Relaxed structures: P21 Te2O5(100) on R-3m NaTmS2(0001)

3 cells of Te2O5(100) on 8 of NaTmS2(0001), with [001] along [1-210]; the film is strained by −1.4% and −3.9% in the plane and +1.7% along its normal. The learned potential PET-MAD placed the film on the substrate, for up to three pairs of terminations. DFT then relaxed up to 6 Å on each side of the interface, with the rest of the substrate held and the rest of the film rigid, and the same atoms of each slab alone.

The interface (24 Na, 120 O, 48 S, 48 Te and 24 Tm atoms), relaxed in r2SCAN+rVV10:
264
Lattice="-7.792 0 0 0 -13.4962 0 0 0 56" pbc="T T F"
Na -5.87 -10.137 6.936
Na -0.026 -6.763 6.936
Na -1.974 -3.389 6.936
Na -3.922 -0.015 6.936
S -3.9 -11.249 8.309
S -5.848 -7.875 8.309
S -0.004 -4.501 8.309
S -1.952 -1.127 8.309
S -0.002 -11.246 8.36
S -1.95 -7.872 8.36
S -3.898 -4.498 8.36
S -5.846 -1.123 8.36
Tm -5.866 -12.383 9.896
Tm -1.935 -12.366 9.851
Tm -3.883 -8.991 9.851
Tm -0.022 -9.009 9.896
Tm -5.831 -5.617 9.851
Tm -1.97 -5.635 9.896
Tm -3.918 -2.261 9.896
Tm -7.779 -2.243 9.851
S -3.88 -13.485 11.407
S -5.828 -10.111 11.407
S -1.966 -10.132 11.413
S -3.914 -6.758 11.413
S -7.776 -6.737 11.407
S -5.862 -3.384 11.413
S -1.932 -3.363 11.407
S -0.018 -0.01 11.413
Na -3.896 -11.247 13.193
Na 0 -11.247 13.193
Na -5.844 -7.873 13.193
Na -1.948 -7.873 13.193
Na -3.896 -4.499 13.193
Na 0 -4.499 13.193
Na -5.844 -1.125 13.193
Na -1.948 -1.125 13.193
S -5.844 -12.371 14.977
S -1.948 -12.371 14.977
S -3.896 -8.998 14.977
S 0 -8.998 14.977
S -5.844 -5.623 14.977
S -1.948 -5.623 14.977
S -3.896 -2.249 14.977
S 0 -2.249 14.977
Tm -5.844 -10.122 16.467
Tm -1.948 -10.122 16.467
Tm -3.896 -6.748 16.467
Tm 0 -6.748 16.467
Tm -5.844 -3.374 16.467
Tm -1.948 -3.374 16.467
Tm -3.896 0 16.467
Tm 0 0 16.467
S -3.896 -11.247 17.958
S 0 -11.247 17.958
S -5.844 -7.873 17.958
S -1.948 -7.873 17.958
S -3.896 -4.499 17.958
S 0 -4.499 17.958
S -5.844 -1.125 17.958
S -1.948 -1.125 17.958
Na -5.844 -12.371 19.742
Na -1.948 -12.371 19.742
Na -3.896 -8.998 19.742
Na 0 -8.998 19.742
Na -5.844 -5.623 19.742
Na -1.948 -5.623 19.742
Na -3.896 -2.249 19.742
Na 0 -2.249 19.742
S -5.861 -10.085 21.483
S -1.942 -10.082 21.477
S -3.891 -6.713 21.547
S -0.012 -6.728 21.536
S -3.916 -0.028 21.497
S 0 -0.014 21.495
S -5.84 -3.387 21.561
S -1.963 -3.403 21.552
Tm -3.891 -11.229 22.957
Tm -0.022 -11.23 23.002
Tm -1.943 -1.127 23.021
Tm -5.848 -7.839 23.066
Tm -1.957 -7.85 23.082
Tm -7.789 -4.5 23.109
Tm -3.913 -4.512 23.142
Tm -5.877 -1.142 23.071
S -1.956 -12.351 24.398
S -5.854 -12.341 24.36
S -3.896 -9.019 24.413
S -0.015 -8.998 24.491
S -5.867 -5.63 24.531
S -3.892 -2.211 24.519
S -0.039 -2.238 24.517
S -1.93 -5.629 24.592
Na -3.831 -13.385 26.124
Na -5.822 -10.037 26.178
Na -2.042 -3.316 26.286
Na -0.163 -7.246 26.968
O -4.761 -11.591 27.178
O -5.838 -8.023 27.156
O -5.359 -0.75 27.855
O -3.452 -8.589 28.22
O -3.252 -3.781 28.172
O -3.113 -13.183 28.441
Te -5.222 -2.643 28.571
Te -4.859 -12.494 28.735
Te -5.049 -7.79 28.769
O -6.496 -11.505 29.179
O -0.942 -8.151 29.168
Te -2.134 -4.957 29.245
Te -1.994 -9.721 29.277
O -6.645 -6.764 29.254
O -0.802 -12.796 29.441
O -0.84 -3.611 29.423
O -6.782 -2.066 29.536
Te -1.861 -0.835 29.611
O -4.08 -6.482 29.784
O -3.94 -11.122 29.912
O -4.063 -2.054 29.996
O -5.553 -8.926 30.195
O -5.631 -4.23 30.267
O -5.464 -13.306 30.423
O -0.694 -10.361 30.694
Te -7.444 -11.947 30.828
O -2.905 -9.021 30.849
Te -7.634 -7.36 30.829
O -0.897 -5.865 30.865
O -3.027 -4.463 30.883
O -2.918 -0.056 31.042
Te -7.468 -3.017 31.064
O -0.827 -1.491 31.232
Te -4.611 -5.399 31.428
Te -4.435 -10.02 31.45
Te -4.498 -0.997 31.581
O -6.038 -10.831 31.878
O -6.136 -6.375 31.89
O -6.061 -1.869 32.067
O -3.407 -6.501 32.537
O -3.275 -11.03 32.585
O -3.285 -2.026 32.619
O -4.758 -8.794 32.886
O -4.827 -4.254 32.938
O -4.817 -13.27 32.989
O -2.007 -13.025 33.596
O -2.007 -8.526 33.596
O -2.007 -4.027 33.596
Te -3.622 -12.222 34.035
Te -3.622 -7.723 34.035
Te -3.622 -3.224 34.035
O -7.404 -12.469 34.625
O -5.159 -11.25 34.598
O -7.404 -7.971 34.625
O -5.159 -6.751 34.598
O -7.404 -3.472 34.625
O -5.159 -2.252 34.598
Te -0.616 -9.594 34.662
Te -0.616 -5.096 34.662
Te -0.616 -0.597 34.662
O -2.569 -11.05 35.23
O -2.569 -6.552 35.23
O -2.569 -2.053 35.23
O -4.159 -13.355 35.557
O -4.159 -8.857 35.557
O -4.159 -4.358 35.557
Te -6.183 -11.87 36.123
O -7.052 -10.204 36.109
Te -6.183 -7.371 36.123
O -7.052 -5.706 36.109
Te -6.183 -2.872 36.123
O -7.052 -1.207 36.109
O -1.545 -13.474 36.235
O -1.545 -8.976 36.235
O -1.545 -4.477 36.235
Te -3.124 -9.983 36.772
Te -3.124 -5.485 36.772
Te -3.124 -0.986 36.772
O -4.679 -10.927 37.203
O -4.679 -6.428 37.203
O -4.679 -1.93 37.203
O -1.895 -10.974 37.888
O -1.895 -6.476 37.888
O -1.895 -1.977 37.888
O -3.436 -13.278 38.216
O -3.436 -8.779 38.216
O -3.436 -4.28 38.216
O -0.621 -13.025 38.865
O -0.621 -8.526 38.865
O -0.621 -4.027 38.865
Te -2.236 -12.222 39.304
Te -2.236 -7.723 39.304
Te -2.236 -3.224 39.304
O -6.018 -12.469 39.894
O -3.773 -11.25 39.867
Te -7.022 -9.594 39.931
O -6.018 -7.971 39.894
O -3.773 -6.751 39.867
Te -7.022 -5.096 39.931
O -6.018 -3.472 39.894
O -3.773 -2.252 39.867
Te -7.022 -0.597 39.931
O -1.183 -11.05 40.498
O -1.183 -6.552 40.498
O -1.183 -2.053 40.498
O -2.772 -13.355 40.826
O -2.772 -8.857 40.826
O -2.772 -4.358 40.826
Te -4.797 -11.87 41.392
O -5.666 -10.204 41.378
Te -4.797 -7.371 41.392
O -5.666 -5.706 41.378
Te -4.797 -2.872 41.392
O -5.666 -1.207 41.378
O -0.159 -13.474 41.504
O -0.159 -8.976 41.504
O -0.159 -4.477 41.504
Te -1.738 -9.983 42.041
Te -1.738 -5.485 42.041
Te -1.738 -0.986 42.041
O -3.293 -10.927 42.471
O -3.293 -6.428 42.471
O -3.293 -1.93 42.471
O -0.517 -10.999 43.171
O -0.517 -6.5 43.171
O -0.517 -2.002 43.171
O -2.057 -13.271 43.485
O -2.057 -8.773 43.485
O -2.057 -4.274 43.485
O -7.075 -13.12 44.155
O -7.075 -8.621 44.155
O -7.075 -4.123 44.155
Te -0.858 -12.231 44.594
Te -0.858 -7.732 44.594
Te -0.858 -3.233 44.594
O -4.6 -12.579 45.164
O -2.412 -11.273 45.151
Te -5.605 -9.679 45.208
O -4.6 -8.08 45.164
O -2.412 -6.774 45.151
Te -5.605 -5.181 45.208
O -4.6 -3.581 45.164
O -2.412 -2.275 45.151
Te -5.605 -0.682 45.208
O -7.594 -11.151 45.894
O -7.594 -6.652 45.894
O -7.594 -2.154 45.894
O -1.421 -13.373 46.133
O -1.421 -8.874 46.133
O -1.421 -4.376 46.133
Te -3.376 -11.937 46.722
O -4.338 -10.315 46.704
Te -3.376 -7.439 46.722
O -4.338 -5.816 46.704
Te -3.376 -2.94 46.722
O -4.338 -1.317 46.704
O -6.525 -9.088 46.798
O -6.525 -4.59 46.798
O -6.525 -0.091 46.798
Te -0.4 -9.944 47.366
Te -0.4 -5.446 47.366
Te -0.4 -0.947 47.366
O -1.879 -11.055 47.797
O -1.879 -6.556 47.797
O -1.879 -2.057 47.797
O -0.184 -9.264 49.004
O -0.184 -4.765 49.004
O -0.184 -0.267 49.004

The strained slab of P21 Te2O5(100) alone (120 O and 48 Te atoms), relaxed in r2SCAN+rVV10:
168
Lattice="-7.792 0 0 0 -13.4962 0 0 0 35.84" pbc="T T F"
O -5.168 -11.531 6.989
O -5.174 -7.051 6.986
O -5.139 -2.489 6.999
O -3.473 -13.292 8.209
O -3.474 -8.795 8.206
O -3.482 -4.305 8.199
Te -4.951 -12.199 8.618
Te -4.954 -7.703 8.619
Te -4.947 -3.196 8.615
O -6.609 -11.349 9.19
O -6.61 -6.846 9.188
O -6.61 -2.353 9.18
O -1.044 -12.515 9.31
Te -1.964 -9.653 9.264
O -1.047 -8.016 9.311
Te -1.965 -5.155 9.259
O -1.048 -3.519 9.307
Te -1.96 -0.655 9.261
O -3.932 -11.128 9.843
O -3.934 -6.631 9.841
O -3.929 -2.131 9.846
O -5.539 -13.414 10.073
O -5.54 -8.918 10.074
O -5.536 -4.41 10.074
Te -7.544 -11.895 10.778
O -0.711 -10.281 10.806
O -2.935 -9.038 10.834
Te -7.543 -7.396 10.775
O -0.709 -5.78 10.8
O -2.936 -4.539 10.828
Te -7.541 -2.9 10.771
O -0.707 -1.286 10.803
O -2.934 -0.039 10.83
Te -4.49 -9.988 11.367
Te -4.491 -5.487 11.364
Te -4.488 -0.988 11.366
O -6.052 -10.869 11.814
O -6.054 -6.368 11.812
O -6.051 -1.871 11.807
O -3.312 -11.015 12.489
O -3.315 -6.513 12.49
O -3.313 -2.013 12.492
O -4.807 -13.258 12.79
O -4.806 -8.762 12.791
O -4.805 -4.263 12.791
O -2.012 -13.037 13.484
O -2.012 -8.539 13.484
O -2.012 -4.04 13.484
Te -3.627 -12.234 13.923
Te -3.627 -7.736 13.923
Te -3.627 -3.237 13.923
O -7.409 -12.482 14.513
O -5.164 -11.262 14.486
O -7.409 -7.983 14.513
O -5.164 -6.763 14.486
O -7.409 -3.484 14.513
O -5.164 -2.265 14.486
Te -0.621 -9.607 14.55
Te -0.621 -5.108 14.55
Te -0.621 -0.609 14.55
O -2.574 -11.063 15.118
O -2.574 -6.564 15.118
O -2.574 -2.065 15.118
O -4.164 -13.368 15.445
O -4.164 -8.869 15.445
O -4.164 -4.37 15.445
Te -6.188 -11.882 16.011
O -7.057 -10.217 15.997
Te -6.188 -7.383 16.011
O -7.057 -5.718 15.997
Te -6.188 -2.885 16.011
O -7.057 -1.219 15.997
O -1.55 -13.487 16.123
O -1.55 -8.988 16.123
O -1.55 -4.489 16.123
Te -3.129 -9.996 16.66
Te -3.129 -5.497 16.66
Te -3.129 -0.998 16.66
O -4.684 -10.94 17.091
O -4.684 -6.441 17.091
O -4.684 -1.942 17.091
O -1.9 -10.987 17.776
O -1.9 -6.488 17.776
O -1.9 -1.989 17.776
O -3.442 -13.29 18.104
O -3.442 -8.791 18.104
O -3.442 -4.292 18.104
O -0.626 -13.037 18.753
O -0.626 -8.539 18.753
O -0.626 -4.04 18.753
Te -2.241 -12.234 19.192
Te -2.241 -7.736 19.192
Te -2.241 -3.237 19.192
O -6.023 -12.482 19.782
O -3.778 -11.262 19.755
Te -7.027 -9.607 19.819
O -6.023 -7.983 19.782
O -3.778 -6.763 19.755
Te -7.027 -5.108 19.819
O -6.023 -3.484 19.782
O -3.778 -2.265 19.755
Te -7.027 -0.609 19.819
O -1.188 -11.063 20.386
O -1.188 -6.564 20.386
O -1.188 -2.065 20.386
O -2.778 -13.368 20.714
O -2.778 -8.869 20.714
O -2.778 -4.37 20.714
Te -4.802 -11.882 21.28
O -5.671 -10.217 21.266
Te -4.802 -7.383 21.28
O -5.671 -5.718 21.266
Te -4.802 -2.885 21.28
O -5.671 -1.219 21.266
O -0.164 -13.487 21.392
O -0.164 -8.988 21.392
O -0.164 -4.489 21.392
Te -1.743 -9.996 21.929
Te -1.743 -5.497 21.929
Te -1.743 -0.998 21.929
O -3.298 -10.94 22.359
O -3.298 -6.441 22.359
O -3.298 -1.942 22.359
O -0.522 -11.011 23.059
O -0.522 -6.513 23.059
O -0.522 -2.014 23.059
O -2.062 -13.284 23.373
O -2.062 -8.785 23.373
O -2.062 -4.286 23.373
O -7.08 -13.133 24.043
O -7.08 -8.634 24.043
O -7.08 -4.135 24.043
Te -0.863 -12.243 24.482
Te -0.863 -7.745 24.482
Te -0.863 -3.246 24.482
O -2.418 -11.285 25.039
O -2.418 -6.786 25.039
O -2.418 -2.288 25.039
O -4.605 -12.591 25.052
Te -5.61 -9.692 25.096
O -4.605 -8.093 25.052
Te -5.61 -5.193 25.096
O -4.605 -3.594 25.052
Te -5.61 -0.694 25.096
O -7.599 -11.163 25.782
O -7.599 -6.665 25.782
O -7.599 -2.166 25.782
O -1.427 -13.386 26.021
O -1.427 -8.887 26.021
O -1.427 -4.388 26.021
Te -3.381 -11.95 26.61
O -4.343 -10.327 26.592
Te -3.381 -7.451 26.61
O -4.343 -5.828 26.592
Te -3.381 -2.952 26.61
O -4.343 -1.33 26.592
O -6.53 -9.101 26.686
O -6.53 -4.602 26.686
O -6.53 -0.103 26.686
Te -0.405 -9.957 27.254
Te -0.405 -5.458 27.254
Te -0.405 -0.959 27.254
O -1.884 -11.067 27.685
O -1.884 -6.569 27.685
O -1.884 -2.07 27.685
O -0.189 -9.276 28.892
O -0.189 -4.778 28.892
O -0.189 -0.279 28.892

The interface (24 Na, 120 O, 48 S, 48 Te and 24 Tm atoms), relaxed in r2SCAN+rVV10:
264
Lattice="-7.792 0 0 0 -13.4962 0 0 0 56" pbc="T T F"
Na -5.87 -10.137 6.882
Na -0.026 -6.763 6.882
Na -1.974 -3.389 6.882
Na -3.922 -0.015 6.882
S -3.9 -11.249 8.254
S -0.002 -11.246 8.306
S -5.848 -7.875 8.254
S -1.95 -7.872 8.306
S -3.898 -4.498 8.306
S -0.004 -4.501 8.254
S -5.846 -1.123 8.306
S -1.952 -1.127 8.254
Tm -5.866 -12.383 9.842
Tm -1.935 -12.366 9.797
Tm -3.883 -8.991 9.797
Tm -0.022 -9.009 9.842
Tm -5.831 -5.617 9.797
Tm -1.97 -5.635 9.842
Tm -3.918 -2.261 9.842
Tm -7.779 -2.243 9.797
S -3.88 -13.485 11.353
S -5.828 -10.111 11.353
S -1.966 -10.132 11.359
S -3.914 -6.758 11.359
S -7.776 -6.737 11.353
S -5.862 -3.384 11.359
S -1.932 -3.363 11.353
S -0.018 -0.01 11.359
Na -3.896 -11.247 13.138
Na 0 -11.247 13.138
Na -5.844 -7.873 13.138
Na -1.948 -7.873 13.138
Na -3.896 -4.499 13.138
Na 0 -4.499 13.138
Na -5.844 -1.125 13.138
Na -1.948 -1.125 13.138
S -5.844 -12.371 14.923
S -1.948 -12.371 14.923
S -3.896 -8.998 14.923
S 0 -8.998 14.923
S -5.844 -5.623 14.923
S -1.948 -5.623 14.923
S -3.896 -2.249 14.923
S 0 -2.249 14.923
Tm -5.844 -10.122 16.413
Tm -1.948 -10.122 16.413
Tm -3.896 -6.748 16.413
Tm 0 -6.748 16.413
Tm -5.844 -3.374 16.413
Tm -1.948 -3.374 16.413
Tm -3.896 0 16.413
Tm 0 0 16.413
S -3.896 -11.247 17.903
S 0 -11.247 17.903
S -5.844 -7.873 17.903
S -1.948 -7.873 17.903
S -3.896 -4.499 17.903
S 0 -4.499 17.903
S -5.844 -1.125 17.903
S -1.948 -1.125 17.903
Na -5.844 -12.371 19.688
Na -1.948 -12.371 19.688
Na -3.896 -8.998 19.688
Na 0 -8.998 19.688
Na -5.844 -5.623 19.688
Na -1.948 -5.623 19.688
Na -3.896 -2.249 19.688
Na 0 -2.249 19.688
S -5.858 -10.116 21.421
S -1.935 -10.101 21.421
S -3.879 -6.699 21.475
S -0.008 -6.722 21.457
S -5.824 -3.371 21.511
S -1.968 -3.375 21.513
S -3.897 -0.04 21.468
S -0.003 -0.027 21.478
Tm -3.877 -11.236 22.91
Tm -0.028 -11.261 22.972
Tm -5.831 -7.856 22.953
Tm -1.952 -7.854 22.991
Tm -7.788 -4.484 23.029
Tm -5.852 -1.143 23.048
Tm -1.943 -1.12 23.041
Tm -3.905 -4.489 23.1
S -5.822 -12.332 24.316
S -1.989 -12.346 24.427
S -7.78 -9.016 24.37
S -3.887 -9.007 24.355
S -5.867 -5.652 24.431
S -1.93 -5.617 24.502
S -0.009 -2.25 24.481
S -3.881 -2.204 24.552
Na -5.729 -9.999 26.186
Na -0.087 -6.985 26.171
Na -4.085 -13.184 26.45
Na -1.902 -3.17 26.48
O -5.884 -12.019 27.194
O -5.684 -8.299 27.503
O -6.834 -5.789 27.794
O -0.414 -3.538 28.145
Te -6.388 -3.851 28.239
O -0.338 -12.861 28.33
O -0.427 -8.14 28.333
Te -6.515 -7.395 28.823
Te -6.564 -12.004 28.879
O -2.955 -3.453 29.147
O -5.211 -2.093 29.057
O -2.841 -12.318 29.338
O -4.989 -10.998 29.39
Te -1.81 -9.257 29.414
Te -1.729 -0.465 29.43
O -4.956 -6.439 29.462
Te -1.903 -4.944 29.518
O -2.801 -7.68 29.559
O -7.573 -10.709 29.865
O -0.128 -1.68 30.047
O -7.621 -6.444 30.187
O -6.188 -4.159 30.16
O -6.068 -13.13 30.303
O -5.998 -8.546 30.363
Te -4.33 -2.556 30.656
O -3.136 -1.076 30.78
Te -3.928 -11.642 30.863
O -3.013 -10.009 30.916
O -0.969 -13.063 31.006
O -0.817 -8.754 30.988
Te -4.102 -7.089 31.049
O -3.061 -5.487 31.026
O -0.883 -4.2 30.957
Te -7.132 -5.205 31.548
Te -7.277 -0.706 31.523
Te -7.049 -9.7 31.554
O -5.666 -1.601 31.865
O -5.52 -10.616 31.995
O -5.513 -5.982 32.062
O -0.487 -10.716 32.647
O -0.522 -6.172 32.717
O -0.596 -1.694 32.727
O -6.826 -3.92 32.919
O -6.849 -12.998 32.964
O -6.808 -8.45 32.976
O -1.829 -12.749 33.657
O -1.829 -8.25 33.657
O -1.829 -3.752 33.657
Te -0.214 -11.946 34.096
Te -0.214 -7.447 34.096
Te -0.214 -2.949 34.096
O -4.224 -12.193 34.686
O -6.469 -10.974 34.659
Te -3.22 -9.319 34.723
O -4.224 -7.695 34.686
O -6.469 -6.475 34.659
Te -3.22 -4.82 34.723
O -4.224 -3.196 34.686
O -6.469 -1.976 34.659
Te -3.22 -0.321 34.723
O -1.267 -10.775 35.291
O -1.267 -6.276 35.291
O -1.267 -1.777 35.291
O -7.469 -13.08 35.618
O -7.469 -8.581 35.618
O -7.469 -4.082 35.618
Te -5.445 -11.594 36.184
O -4.576 -9.929 36.17
Te -5.445 -7.095 36.184
O -4.576 -5.43 36.17
Te -5.445 -2.596 36.184
O -4.576 -0.931 36.17
O -2.291 -13.199 36.296
O -2.291 -8.7 36.296
O -2.291 -4.201 36.296
Te -0.712 -9.708 36.833
Te -0.712 -5.209 36.833
Te -0.712 -0.71 36.833
O -6.949 -10.651 37.264
O -6.949 -6.153 37.264
O -6.949 -1.654 37.264
O -1.941 -10.699 37.949
O -1.941 -6.2 37.949
O -1.941 -1.701 37.949
O -0.399 -13.002 38.277
O -0.399 -8.503 38.277
O -0.399 -4.004 38.277
O -3.215 -12.749 38.926
O -3.215 -8.25 38.926
O -3.215 -3.752 38.926
Te -1.6 -11.946 39.365
Te -1.6 -7.447 39.365
Te -1.6 -2.949 39.365
O -0.063 -10.974 39.928
O -0.063 -6.475 39.928
O -0.063 -1.976 39.928
O -5.61 -12.193 39.955
Te -4.606 -9.319 39.992
O -5.61 -7.695 39.955
Te -4.606 -4.82 39.992
O -5.61 -3.196 39.955
Te -4.606 -0.321 39.992
O -2.653 -10.775 40.559
O -2.653 -6.276 40.559
O -2.653 -1.777 40.559
O -1.063 -13.08 40.887
O -1.063 -8.581 40.887
O -1.063 -4.082 40.887
O -5.962 -9.929 41.439
O -5.962 -5.43 41.439
O -5.962 -0.931 41.439
Te -6.831 -11.594 41.453
Te -6.831 -7.095 41.453
Te -6.831 -2.596 41.453
O -3.677 -13.199 41.565
O -3.677 -8.7 41.565
O -3.677 -4.201 41.565
Te -2.098 -9.708 42.102
Te -2.098 -5.209 42.102
Te -2.098 -0.71 42.102
O -0.543 -10.651 42.532
O -0.543 -6.153 42.532
O -0.543 -1.654 42.532
O -3.328 -10.733 43.206
O -3.328 -6.235 43.206
O -3.328 -1.736 43.206
O -1.792 -13.005 43.571
O -1.792 -8.507 43.571
O -1.792 -4.008 43.571
O -4.582 -12.845 44.146
O -4.582 -8.346 44.146
O -4.582 -3.847 44.146
Te -3.022 -11.959 44.643
Te -3.022 -7.46 44.643
Te -3.022 -2.961 44.643
O -7.06 -12.15 45.186
O -1.51 -10.955 45.211
Te -6.118 -9.284 45.197
O -7.06 -7.652 45.186
O -1.51 -6.456 45.211
Te -6.118 -4.785 45.197
O -7.06 -3.153 45.186
O -1.51 -1.957 45.211
Te -6.118 -0.286 45.197
O -4.127 -10.857 45.884
O -4.127 -6.358 45.884
O -4.127 -1.859 45.884
O -2.52 -13.03 46.268
O -2.52 -8.532 46.268
O -2.52 -4.033 46.268
O -7.391 -9.886 46.707
O -7.391 -5.387 46.707
O -7.391 -0.888 46.707
O -5.156 -13.221 46.77
Te -0.496 -11.54 46.778
O -5.156 -8.723 46.77
Te -0.496 -7.041 46.778
O -5.156 -4.224 46.77
Te -0.496 -2.542 46.778
Te -3.584 -9.726 47.379
Te -3.584 -5.227 47.379
Te -3.584 -0.728 47.379
O -1.983 -10.662 47.847
O -1.983 -6.163 47.847
O -1.983 -1.665 47.847
O -4.164 -9.621 49.072
O -4.164 -5.122 49.072
O -4.164 -0.624 49.072

The strained slab of P21 Te2O5(100) alone (120 O and 48 Te atoms), relaxed in r2SCAN+rVV10:
168
Lattice="-7.792 0 0 0 -13.4962 0 0 0 35.84" pbc="T T F"
O -6.27 -11.425 6.947
O -6.237 -6.971 6.943
O -6.335 -2.341 6.957
O -0.324 -12.979 8.197
O -0.325 -8.475 8.197
O -0.311 -4.003 8.195
Te -6.601 -11.933 8.614
Te -6.596 -7.437 8.615
Te -6.613 -2.921 8.611
O -4.975 -11.032 9.202
Te -1.843 -9.319 9.243
O -4.976 -6.53 9.208
Te -1.842 -4.829 9.245
O -4.971 -2.044 9.192
Te -1.84 -0.322 9.243
O -2.729 -12.17 9.314
O -2.736 -7.671 9.316
O -2.727 -3.177 9.309
O -7.638 -10.822 9.797
O -7.633 -6.323 9.798
O -7.646 -1.825 9.807
O -6.042 -13.119 10.086
O -6.035 -8.619 10.088
O -6.046 -4.108 10.086
O -0.858 -13.232 10.813
Te -4.032 -11.565 10.784
O -3.103 -9.937 10.798
O -0.859 -8.735 10.812
Te -4.034 -7.063 10.789
O -3.098 -5.438 10.8
O -0.86 -4.243 10.813
Te -4.034 -2.574 10.778
O -3.104 -0.946 10.79
Te -7.112 -9.703 11.35
Te -7.107 -5.201 11.351
Te -7.111 -0.703 11.354
O -5.558 -10.585 11.825
O -5.554 -6.082 11.834
O -5.558 -1.591 11.82
O -0.524 -10.734 12.447
O -0.52 -6.232 12.448
O -0.524 -1.732 12.45
O -6.827 -12.978 12.784
O -6.828 -8.48 12.782
O -6.827 -3.981 12.786
O -1.847 -12.748 13.452
O -1.847 -8.25 13.452
O -1.847 -3.751 13.452
Te -0.232 -11.945 13.891
Te -0.232 -7.447 13.891
Te -0.232 -2.948 13.891
O -4.242 -12.193 14.481
O -6.487 -10.973 14.454
Te -3.237 -9.318 14.518
O -4.242 -7.694 14.481
O -6.487 -6.474 14.454
Te -3.237 -4.819 14.518
O -4.242 -3.195 14.481
O -6.487 -1.976 14.454
Te -3.237 -0.32 14.518
O -1.285 -10.774 15.086
O -1.285 -6.275 15.086
O -1.285 -1.777 15.086
O -7.487 -13.079 15.413
O -7.487 -8.58 15.413
O -7.487 -4.082 15.413
Te -5.463 -11.593 15.979
O -4.594 -9.928 15.965
Te -5.463 -7.095 15.979
O -4.594 -5.429 15.965
Te -5.463 -2.596 15.979
O -4.594 -0.93 15.965
O -2.309 -13.198 16.091
O -2.309 -8.699 16.091
O -2.309 -4.201 16.091
Te -0.73 -9.707 16.628
Te -0.73 -5.208 16.628
Te -0.73 -0.71 16.628
O -6.967 -10.651 17.059
O -6.967 -6.152 17.059
O -6.967 -1.653 17.059
O -1.958 -10.698 17.744
O -1.958 -6.199 17.744
O -1.958 -1.701 17.744
O -0.417 -13.001 18.072
O -0.417 -8.502 18.072
O -0.417 -4.004 18.072
O -3.233 -12.748 18.721
O -3.233 -8.25 18.721
O -3.233 -3.751 18.721
Te -1.618 -11.945 19.16
Te -1.618 -7.447 19.16
Te -1.618 -2.948 19.16
O -5.628 -12.193 19.75
O -0.081 -10.973 19.723
O -5.628 -7.694 19.75
O -0.081 -6.474 19.723
O -5.628 -3.195 19.75
O -0.081 -1.976 19.723
Te -4.624 -9.318 19.787
Te -4.624 -4.819 19.787
Te -4.624 -0.32 19.787
O -2.671 -10.774 20.354
O -2.671 -6.275 20.354
O -2.671 -1.777 20.354
O -1.081 -13.079 20.682
O -1.081 -8.58 20.682
O -1.081 -4.082 20.682
Te -6.849 -11.593 21.248
O -5.98 -9.928 21.234
Te -6.849 -7.095 21.248
O -5.98 -5.429 21.234
Te -6.849 -2.596 21.248
O -5.98 -0.93 21.234
O -3.695 -13.198 21.36
O -3.695 -8.699 21.36
O -3.695 -4.201 21.36
Te -2.116 -9.707 21.897
Te -2.116 -5.208 21.897
Te -2.116 -0.71 21.897
O -0.561 -10.651 22.327
O -0.561 -6.152 22.327
O -0.561 -1.653 22.327
O -3.346 -10.733 23.001
O -3.346 -6.234 23.001
O -3.346 -1.735 23.001
O -1.81 -13.005 23.366
O -1.81 -8.506 23.366
O -1.81 -4.007 23.366
O -4.6 -12.844 23.941
O -4.6 -8.345 23.941
O -4.6 -3.847 23.941
Te -3.04 -11.958 24.438
Te -3.04 -7.459 24.438
Te -3.04 -2.961 24.438
O -7.077 -12.15 24.981
O -1.527 -10.954 25.005
Te -6.136 -9.283 24.992
O -7.077 -7.651 24.981
O -1.527 -6.455 25.005
Te -6.136 -4.784 24.992
O -7.077 -3.152 24.981
O -1.527 -1.957 25.005
Te -6.136 -0.286 24.992
O -4.145 -10.856 25.679
O -4.145 -6.357 25.679
O -4.145 -1.859 25.679
O -2.538 -13.03 26.063
O -2.538 -8.531 26.063
O -2.538 -4.032 26.063
O -7.409 -9.885 26.502
O -7.409 -5.387 26.502
O -7.409 -0.888 26.502
O -5.174 -13.221 26.565
Te -0.514 -11.539 26.573
O -5.174 -8.722 26.565
Te -0.514 -7.041 26.573
O -5.174 -4.223 26.565
Te -0.514 -2.542 26.573
Te -3.602 -9.725 27.174
Te -3.602 -5.227 27.174
Te -3.602 -0.728 27.174
O -2.001 -10.662 27.642
O -2.001 -6.163 27.642
O -2.001 -1.664 27.642
O -4.182 -9.62 28.867
O -4.182 -5.122 28.867
O -4.182 -0.623 28.867
